Relaxed surfaces of ZnMgSe2 (Pna21)

Miller indices refer to the conventional cell with roughly a = 7.1 Å, b = 8.2 Å, c = 6.7 Å. A slab's termination, or an adsorbate's site, needn't be the most stable one. Unless it was free, the lattice is the bulk crystal's, which may come from another functional.

A (010) slab (8 Mg, 16 Se and 8 Zn atoms), relaxed in r2SCAN+rVV10:
32
Lattice="6.6786 0 0 0 7.0796 0 0 0 28.7944" pbc="T T F"
Se 2.606 4.08 7.009
Se 5.79 6.69 7.119
Mg 0.243 4.527 7.666
Zn 3.579 6.107 7.715
Se 2.411 0.506 9.229
Zn 6.604 0.554 9.19
Mg 3.29 2.917 9.162
Se 5.872 2.913 9.335
Se 5.855 6.445 11.238
Se 2.423 4.051 11.332
Zn 6.642 4.11 11.343
Mg 3.28 6.466 11.373
Mg 6.624 0.62 13.34
Zn 3.296 2.983 13.349
Se 5.75 3.022 13.332
Se 2.511 0.656 13.458
Se 2.511 4.195 15.337
Zn 3.296 6.522 15.445
Mg 6.624 4.16 15.455
Se 5.75 6.562 15.463
Mg 3.28 2.927 17.421
Se 2.423 0.511 17.462
Zn 6.642 0.57 17.452
Se 5.855 2.906 17.556
Se 5.872 6.453 19.46
Se 2.411 4.046 19.565
Zn 6.604 4.093 19.604
Mg 3.29 6.456 19.633
Mg 0.243 0.987 21.129
Zn 3.579 2.567 21.08
Se 5.79 3.15 21.676
Se 2.606 0.54 21.785

A (010) slab (8 Mg, 16 Se and 8 Zn atoms), relaxed in r2SCAN+rVV10:
32
Lattice="6.6786 0 0 0 7.0796 0 0 0 28.7843" pbc="T T F"
Se 5.808 3.111 7.024
Se 2.624 0.513 7.098
Mg 0.221 0.958 7.627
Zn 3.615 2.58 7.708
Se 2.521 4.151 9.203
Mg 6.605 4.15 9.197
Zn 3.284 6.514 9.161
Se 5.756 6.557 9.337
Se 2.416 0.509 11.222
Mg 3.276 2.923 11.337
Se 5.856 2.903 11.347
Zn 6.639 0.567 11.354
Zn 6.629 4.105 13.338
Se 5.849 6.436 13.326
Se 2.401 4.067 13.443
Mg 3.278 6.467 13.355
Se 5.74 3.012 15.342
Mg 6.617 0.613 15.43
Zn 3.289 2.974 15.447
Se 2.51 0.644 15.459
Se 2.517 4.176 17.437
Mg 6.615 4.157 17.447
Zn 3.299 6.513 17.431
Se 5.755 6.571 17.563
Se 2.417 0.522 19.447
Zn 6.623 0.566 19.623
Mg 3.265 2.929 19.587
Se 5.861 2.929 19.581
Zn 0.276 4.5 21.076
Mg 3.56 6.121 21.157
Se 5.964 6.567 21.687
Se 2.469 3.969 21.76

A (110) slab (8 Mg, 16 Se and 8 Zn atoms), relaxed in r2SCAN+rVV10 with the first 13 atoms held:
32
Lattice="6.6786 0 0 0 10.8348 0 0 0 24.2524" pbc="T T F"
Se 5.898 5.695 10.305
Mg 3.33 5.771 10.28
Mg 6.669 1.157 11.211
Se 2.559 1.121 11.282
Se 5.795 9.643 11.733
Zn 3.343 9.662 11.66
Se 2.455 4.911 12.527
Zn 0.004 4.986 12.519
Zn 3.343 2.683 13.008
Se 5.795 2.758 13
Se 2.455 8.86 13.794
Zn 0.004 8.842 13.867
Se 5.898 6.547 14.245
Se 2.558 0.403 7.059
Se 5.871 8.867 7.524
Zn 0.335 0.083 7.747
Zn 3.644 9.424 8.084
Se 2.563 4.373 8.302
Se 5.899 1.935 8.877
Mg 3.271 2.02 8.908
Zn 0.39 4.033 9.023
Mg 6.65 8.12 9.824
Se 2.562 8.197 9.87
Mg 3.319 6.512 14.362
Se 2.549 1.99 15.241
Mg 3.659 10.549 15.21
Mg 6.61 1.78 15.304
Se 6.023 10.191 15.784
Mg 0.286 5.321 16.209
Zn 3.695 3.769 16.462
Se 2.663 5.873 16.726
Se 5.873 3.32 17.201

A (100) slab (8 Mg, 16 Se and 8 Zn atoms), relaxed in r2SCAN+rVV10:
32
Lattice="6.6786 0 0 0 8.202 0 0 0 26.2302" pbc="T T F"
Se 6.015 7.135 6.983
Se 5.857 3.14 7.071
Mg 3.665 7.154 7.693
Zn 3.676 3.1 7.846
Zn 6.55 5.144 8.246
Mg 6.589 1.028 8.299
Se 2.408 5.066 8.365
Se 2.519 1.084 8.475
Se 5.832 5.181 10.648
Zn 3.292 1.023 10.833
Se 5.742 0.966 10.762
Mg 3.262 5.11 10.801
Mg 6.589 3.087 11.914
Se 2.38 7.233 11.908
Zn 6.598 7.162 11.866
Se 2.483 3.004 12.026
Se 5.822 7.105 14.204
Se 5.719 3.132 14.322
Mg 3.25 7.188 14.316
Zn 3.259 3.061 14.364
Mg 6.601 1.009 15.429
Zn 6.631 5.124 15.397
Se 2.403 5.067 15.468
Se 2.492 1.08 15.582
Se 5.858 5.185 17.755
Se 5.747 0.965 17.866
Mg 3.25 5.129 17.931
Zn 3.21 1.043 17.984
Zn 0.337 7.201 18.385
Mg 0.326 3.053 18.537
Se 2.675 3.034 19.247
Se 2.518 7.241 19.159

A (210) slab (16 Mg, 32 Se and 16 Zn atoms), relaxed in r2SCAN+rVV10 with the first 24 atoms held:
64
Lattice="6.6786 0 0 0 17.8664 0 0 0 26.8814" pbc="T T F"
Mg 3.33 17.592 11.233
Se 5.898 17.648 11.176
Se 2.455 2.123 11.439
Zn 0.004 2.083 11.503
Zn 3.343 6.801 12.086
Se 5.795 6.875 12.101
Zn 0.004 9.145 12.311
Se 2.455 9.071 12.296
Zn 3.343 13.863 12.894
Se 5.795 13.824 12.958
Se 2.559 16.165 13.221
Mg 6.669 16.221 13.164
Mg 3.33 3.035 13.66
Se 5.898 2.955 13.661
Mg 6.669 5.381 13.987
Se 2.559 5.461 13.986
Se 5.898 10.117 14.426
Mg 3.33 10.061 14.483
Se 2.455 12.458 14.689
Zn 0.004 12.419 14.753
Zn 3.343 17.137 15.336
Se 5.795 17.211 15.351
Se 2.455 1.541 15.546
Zn 0.004 1.615 15.561
Se 6.023 0.056 7.021
Se 2.657 2.795 7.351
Mg 3.664 0.523 7.621
Se 5.991 7.224 7.808
Mg 0.311 2.165 7.901
Se 2.5 9.767 8.081
Mg 3.597 7.556 8.423
Zn 0.303 9.176 8.699
Se 5.871 14.316 8.651
Se 2.447 16.627 9.016
Zn 6.58 16.605 8.988
Zn 3.668 14.59 9.337
Zn 3.316 3.496 9.569
Se 5.794 3.483 9.705
Mg 6.657 5.899 9.867
Se 2.564 5.818 9.975
Mg 3.301 10.56 10.347
Se 5.897 10.505 10.417
Se 2.547 13.001 10.741
Mg 6.636 12.984 10.663
Zn 3.301 6.248 16.216
Se 5.783 6.287 16.202
Se 2.564 8.62 16.457
Mg 6.655 8.695 16.475
Se 5.884 13.281 16.904
Mg 3.292 13.344 16.974
Se 2.55 15.804 17.235
Mg 6.634 15.711 17.295
Zn 0.328 4.692 17.484
Se 5.882 2.58 17.692
Mg 3.26 2.632 17.779
Se 2.528 5.041 18.147
Zn 3.611 10.031 18.12
Zn 0.271 11.599 18.281
Se 5.847 9.566 18.724
Zn 3.66 17.138 18.936
Se 2.507 11.949 18.95
Mg 0.303 0.833 19.212
Se 5.845 16.516 19.56
Se 2.678 1.221 19.82

A (320) slab (20 Mg, 40 Se and 20 Zn atoms), relaxed in r2SCAN+rVV10:
80
Lattice="6.6786 0 0 0 28.3889 0 0 0 22.6705" pbc="T T F"
Se 2.447 6.52 7.019
Se 2.444 27.858 7.016
Se 5.783 4.117 7.072
Se 5.759 11.13 7.123
Se 5.93 18.12 7.123
Se 5.934 25.28 7.073
Se 2.579 13.765 7.176
Se 2.584 20.894 7.161
Mg 3.546 25.712 7.644
Zn 3.55 4.553 7.706
Zn 0.214 6.115 7.669
Zn 3.548 11.684 7.727
Mg 0.176 13.301 7.684
Mg 3.566 18.656 7.68
Mg 0.233 20.323 7.743
Zn 0.254 27.326 7.699
Mg 3.244 7.691 9.131
Se 5.835 7.723 9.143
Se 2.376 10.116 9.139
Se 5.833 0.468 9.233
Mg 3.237 0.563 9.159
Mg 6.577 2.942 9.187
Zn 6.571 10.089 9.153
Se 2.49 3.033 9.262
Zn 3.248 14.779 9.283
Se 5.728 14.852 9.338
Se 2.393 17.09 9.297
Zn 6.586 17.166 9.251
Zn 3.244 21.826 9.298
Mg 6.597 24.228 9.288
Se 5.727 21.809 9.413
Se 2.505 24.186 9.399
Se 5.738 4.109 11.34
Zn 3.27 4.166 11.294
Se 2.5 6.513 11.334
Mg 6.591 6.54 11.28
Se 5.824 11.129 11.289
Mg 3.238 11.212 11.278
Se 5.839 18.298 11.336
Se 2.398 20.702 11.33
Se 2.408 27.726 11.284
Zn 6.619 27.777 11.297
Mg 6.578 13.598 11.392
Se 2.484 13.682 11.381
Mg 3.252 18.271 11.39
Zn 6.61 20.644 11.376
Zn 3.28 25.422 11.373
Se 5.748 25.474 11.386
Se 5.844 0.625 13.271
Se 2.387 3.002 13.257
Se 2.388 9.959 13.332
Mg 3.257 0.583 13.383
Zn 6.583 2.984 13.372
Zn 3.247 7.645 13.419
Se 5.732 7.721 13.374
Zn 6.587 10.032 13.388
Se 5.829 21.778 13.409
Se 2.494 24.343 13.437
Zn 3.231 14.722 13.518
Se 5.716 14.695 13.531
Se 2.495 17.088 13.528
Mg 6.584 17.12 13.54
Mg 3.237 21.869 13.484
Mg 6.577 24.248 13.512
Mg 3.573 4.488 14.928
Zn 0.209 13.127 14.944
Mg 0.227 6.155 14.991
Mg 3.515 11.51 14.986
Zn 3.553 18.696 15.001
Zn 0.21 20.258 14.964
Zn 3.594 25.874 14.972
Mg 0.206 27.488 15.027
Se 5.924 3.917 15.509
Se 2.591 6.691 15.547
Se 5.919 11.046 15.494
Se 2.42 13.681 15.548
Se 2.443 20.693 15.598
Se 2.595 27.92 15.598
Se 5.787 18.291 15.652
Se 5.784 25.342 15.655

A (120) slab (12 Mg, 24 Se and 12 Zn atoms), relaxed in r2SCAN+rVV10:
48
Lattice="6.6786 0 0 0 16.3632 0 0 0 22.7618" pbc="T T F"
Se 2.619 4.161 7.021
Se 2.494 16.316 6.954
Se 2.644 8.197 7.108
Se 2.497 12.167 7.057
Mg 0.296 4.088 7.812
Mg 0.273 8.213 7.776
Zn 0.359 16.313 7.838
Zn 0.323 12.262 7.852
Mg 3.229 2.012 8.239
Zn 3.19 6.147 8.281
Zn 3.192 10.224 8.323
Mg 3.221 14.277 8.28
Se 5.725 10.317 8.448
Se 5.839 14.301 8.413
Se 5.831 1.93 8.501
Se 5.708 6.145 8.526
Se 2.359 6.094 10.638
Se 2.384 1.94 10.714
Se 2.46 10.295 10.714
Zn 6.584 6.1 10.843
Se 2.483 14.32 10.796
Zn 6.606 2.013 10.864
Mg 6.563 10.235 10.895
Mg 6.581 14.334 10.899
Zn 3.267 0.002 11.897
Mg 3.242 4.044 11.863
Mg 3.223 8.143 11.866
Zn 3.245 12.278 11.919
Se 5.723 0.075 12.048
Se 5.822 4.058 11.966
Se 5.799 8.083 12.048
Se 5.698 12.284 12.123
Se 2.368 12.233 14.236
Se 2.492 0.085 14.261
Se 2.5 4.077 14.349
Se 2.386 8.061 14.314
Zn 6.532 8.154 14.439
Mg 6.569 0.003 14.522
Mg 6.56 4.101 14.482
Zn 6.529 12.231 14.481
Zn 3.698 2.065 14.924
Zn 3.662 6.116 14.909
Mg 3.636 14.29 14.95
Mg 3.613 10.165 14.986
Se 5.836 6.211 15.704
Se 5.983 10.181 15.654
Se 5.958 14.217 15.741
Se 5.833 2.062 15.808

A (110) slab (16 Mg, 32 Se and 16 Zn atoms), relaxed in r2SCAN+rVV10:
64
Lattice="6.6786 0 0 0 21.6695 0 0 0 25.5275" pbc="T T F"
Se 2.474 0.364 7.033
Se 5.789 19.687 7.517
Zn 0.261 0.065 7.771
Zn 3.563 20.239 8.09
Se 2.477 4.34 8.233
Se 2.426 15.121 8.27
Mg 3.213 2.003 8.846
Se 5.922 12.604 8.81
Se 5.835 1.899 8.938
Zn 0.339 3.99 9.042
Zn 0.245 14.727 9.069
Mg 3.526 13.121 9.277
Se 2.594 8.249 9.641
Mg 6.581 18.892 9.793
Se 2.488 19.031 9.892
Mg 3.212 5.821 10.156
Mg 3.233 16.581 10.171
Se 5.819 5.661 10.304
Se 5.822 16.486 10.334
Mg 0.262 7.934 10.378
Se 2.494 1.144 11.219
Mg 6.589 11.976 11.178
Mg 6.591 1.122 11.296
Se 2.502 11.924 11.281
Zn 3.249 9.547 11.542
Se 5.72 20.421 11.694
Zn 3.26 20.524 11.698
Se 5.719 9.632 11.769
Se 2.398 4.958 12.481
Se 2.381 15.751 12.474
Zn 6.614 4.977 12.553
Zn 6.591 15.8 12.582
Zn 3.252 2.704 12.946
Zn 3.275 13.526 12.975
Se 5.737 13.545 13.047
Se 5.72 2.753 13.054
Se 2.379 8.872 13.759
Zn 6.599 19.649 13.83
Se 2.38 19.752 13.834
Zn 6.588 8.957 13.986
Se 5.841 6.58 14.247
Mg 3.252 17.382 14.232
Mg 3.25 6.527 14.35
Se 5.833 17.359 14.309
Mg 3.601 10.569 15.15
Se 2.483 2.017 15.193
Se 2.48 12.842 15.223
Mg 6.572 1.922 15.357
Mg 6.552 12.682 15.371
Se 5.827 21.142 15.636
Mg 3.242 21.281 15.734
Se 5.933 10.255 15.887
Mg 0.187 5.383 16.25
Zn 3.584 3.777 16.458
Zn 3.678 14.514 16.486
Se 2.495 16.605 16.589
Se 2.583 5.899 16.718
Mg 6.552 16.5 16.681
Se 5.765 3.383 17.257
Se 5.817 14.163 17.294
Zn 0.224 19.934 17.437
Zn 3.6 18.439 17.756
Se 2.45 20.486 18.011
Se 5.813 18.14 18.495

A (210) slab (32 Mg, 64 Se and 32 Zn atoms), relaxed in r2SCAN+rVV10:
128
Lattice="6.6786 0 0 0 35.7328 0 0 0 27.6471" pbc="T T F"
Se 5.964 0.057 7.012
Se 2.596 2.788 7.375
Mg 3.613 0.52 7.65
Se 5.931 7.199 7.791
Se 5.975 25.079 7.785
Mg 0.253 2.152 7.924
Se 2.44 9.747 8.06
Se 2.464 27.646 8.07
Mg 3.547 7.545 8.442
Mg 3.605 25.461 8.421
Se 5.801 32.173 8.61
Zn 0.253 9.142 8.695
Se 5.793 14.335 8.676
Zn 0.275 27.021 8.691
Se 2.46 16.705 8.907
Zn 6.533 34.453 8.958
Se 2.393 34.506 9.062
Zn 3.563 14.674 9.38
Zn 3.621 32.471 9.364
Zn 0.228 16.239 9.531
Se 5.81 21.226 9.456
Zn 3.258 3.501 9.586
Se 5.734 3.458 9.735
Mg 6.605 5.874 9.843
Mg 6.568 23.632 9.796
Se 2.503 23.718 9.944
Se 2.508 5.816 10.005
Zn 3.626 21.604 10.168
Mg 3.245 10.578 10.31
Mg 3.263 28.466 10.323
Se 5.837 10.462 10.418
Se 5.854 28.366 10.39
Mg 6.594 12.919 10.627
Mg 6.6 30.842 10.604
Se 2.502 13 10.769
Se 2.501 30.887 10.782
Mg 3.281 17.614 11.132
Se 5.868 17.646 11.204
Se 5.831 35.478 11.153
Mg 3.253 35.485 11.296
Zn 6.603 20.016 11.378
Se 2.384 2.144 11.468
Zn 6.602 2.051 11.549
Se 2.404 20.012 11.462
Se 5.748 24.719 12.024
Zn 3.276 6.792 12.135
Se 5.735 6.872 12.062
Zn 3.288 24.708 12.087
Se 2.401 9.083 12.253
Se 2.403 26.979 12.266
Zn 6.617 27.002 12.29
Zn 6.62 9.147 12.354
Se 5.751 13.814 12.903
Zn 3.291 13.859 12.948
Se 5.742 31.681 12.892
Zn 3.291 31.723 12.967
Se 2.517 16.187 13.174
Mg 6.615 16.218 13.212
Mg 6.595 34.08 13.166
Se 2.49 34.031 13.255
Se 5.838 20.815 13.601
Se 5.829 2.944 13.693
Mg 3.252 3.04 13.703
Mg 3.269 20.889 13.713
Mg 6.608 5.393 13.934
Mg 6.592 23.242 13.945
Se 2.498 5.468 14.046
Se 2.489 23.338 13.954
Mg 3.276 10.065 14.435
Se 5.829 27.984 14.392
Se 5.856 10.095 14.474
Mg 3.255 27.935 14.481
Zn 6.63 12.423 14.699
Se 2.412 12.468 14.744
Zn 6.63 30.292 14.68
Se 2.402 30.334 14.755
Zn 3.281 17.135 15.293
Se 5.74 17.199 15.394
Zn 3.278 35.013 15.357
Se 5.742 35.036 15.381
Zn 6.615 19.49 15.512
Se 2.408 1.563 15.623
Zn 6.627 1.574 15.56
Se 2.395 19.41 15.586
Zn 3.262 24.231 16.098
Se 5.743 6.27 16.186
Se 5.724 24.138 16.179
Zn 3.264 6.266 16.269
Se 2.528 8.636 16.443
Mg 6.592 26.53 16.351
Mg 6.621 8.668 16.515
Se 2.491 26.537 16.495
Se 5.841 13.282 16.878
Se 5.84 31.128 16.865
Mg 3.255 13.363 17.02
Mg 3.261 31.173 17.043
Se 2.498 15.821 17.229
Mg 6.584 15.704 17.337
Mg 6.602 33.549 17.324
Se 2.515 33.649 17.257
Zn 0.287 4.678 17.479
Se 5.847 20.467 17.642
Se 5.842 2.564 17.703
Mg 3.266 20.408 17.804
Mg 3.228 2.651 17.851
Se 2.394 22.824 17.912
Zn 3.567 10.044 18.116
Zn 6.597 22.781 18.062
Se 2.471 5.056 18.191
Zn 0.223 11.608 18.267
Zn 0.281 29.544 18.283
Se 5.732 27.509 18.585
Se 5.799 9.578 18.74
Zn 3.193 27.562 18.689
Se 2.454 11.947 18.971
Zn 3.592 17.14 18.952
Se 2.462 29.842 19.037
Zn 3.615 34.994 18.956
Mg 0.265 0.821 19.226
Mg 0.208 18.737 19.205
Se 5.78 16.536 19.587
Se 5.803 34.369 19.577
Mg 3.592 24.13 19.723
Se 2.636 1.204 19.863
Se 2.592 19.083 19.856
Mg 0.274 25.762 19.998
Se 5.936 23.494 20.272
Se 2.624 26.226 20.635
